Computed properties of Li4PtO4 (I4/m)

Li4PtO4 was derived from Li4IrO4 (I4/m; itself a constructed crystal) by replacing Ir by Pt. Relaxed with PBEsol (VASP) in place of PBEsol (our DFT code), this cell has proportions that differ by 2%, so its geometry is uncertain.

r2SCAN: meta-GGA DFT (our DFT code), gave the structure
PBEsol: plane-wave DFT (our DFT code), relaxed for itself
PBEsol+SOC: plane-wave DFT (VASP), at the r2SCAN geometry

Computing times, on virtual CPUs of a shared AMD EPYC server
Method | k-points | One run
r2SCAN (our DFT code) | 9×9×9 | 50 s on 1 CPU
PBEsol (our DFT code) | 9×9×9 | 45 s on 1 CPU
PBEsol+SOC (VASP) | 9×9×9 | not given
r2SCAN (our DFT code, second run) | 9×9×9 | 24 s on 1 CPU
HSE06 (our DFT code) | 9×9×9 | 48 s on 6 CPUs
HISS (our DFT code) | 9×9×9 | 43 s on 6 CPUs
RPA@r2SCAN (VASP) | n/a | not given
One run is the wall time to compute the 9-atom cell from scratch, at fixed geometry with those k-points, plus any analysis of its bands, orbitals and charges, which differs between methods. The RPA's time for a cell covers about twenty starts of its program, on the primitive cell and several k-meshes, which count as one run.

The density of states is a broadened average over interpolated bands, and can be 20% or more from the value at the Fermi level itself.

The crystal is tetragonal (I4/m). Its primitive cell in extended XYZ format, in Å:
9
Lattice="-3.4136 3.4136 1.9013 3.4136 -3.4136 1.9013 3.4136 3.4136 -1.9013" pbc="T T T"
Li 2.54 1.204 0
Li 0.874 2.21 1.901
Li 1.204 4.287 0
Li 2.21 -0.874 1.901
O 4.994 0.609 0
O -1.58 2.804 1.901
O 0.609 1.833 0
O 2.804 1.58 1.901
Pt 0 0 0

At 0 K, r2SCAN finds it unstable against strain, though PBEsol finds no imaginary vibration at the zone centre. The RPA's numerical error is about 5 meV per atom in a crystal with a clear gap and 15 in one without (40 in a magnetic metal), or at times three times that, so it doesn't resolve smaller differences. In RPA@r2SCAN (VASP), at the r2SCAN geometry, this crystal's formation energy from the elements is −1.514 eV/atom.

Property | r2SCAN | PBEsol | PBEsol+SOC
Formation energy (eV/atom) | −1.546 | −1.475 | n/a
Volume per atom (Å³) | 9.85 | 9.59 | n/a
Density of states at E_F (states/eV per atom) | 0.81 | 0.80 | 0.52
Highest phonon at Γ (cm⁻¹) | n/a | 658 | n/a

It has no band gap in r2SCAN, and the states at the Fermi level are mainly O p and Pt d. BEEF-vdW in the program VASP disagrees on the density of states at E_F, giving 1.12 states/eV per atom. The machine-learned potential SevenNet-l3i5 has no result, as it relaxes the crystal to another structure.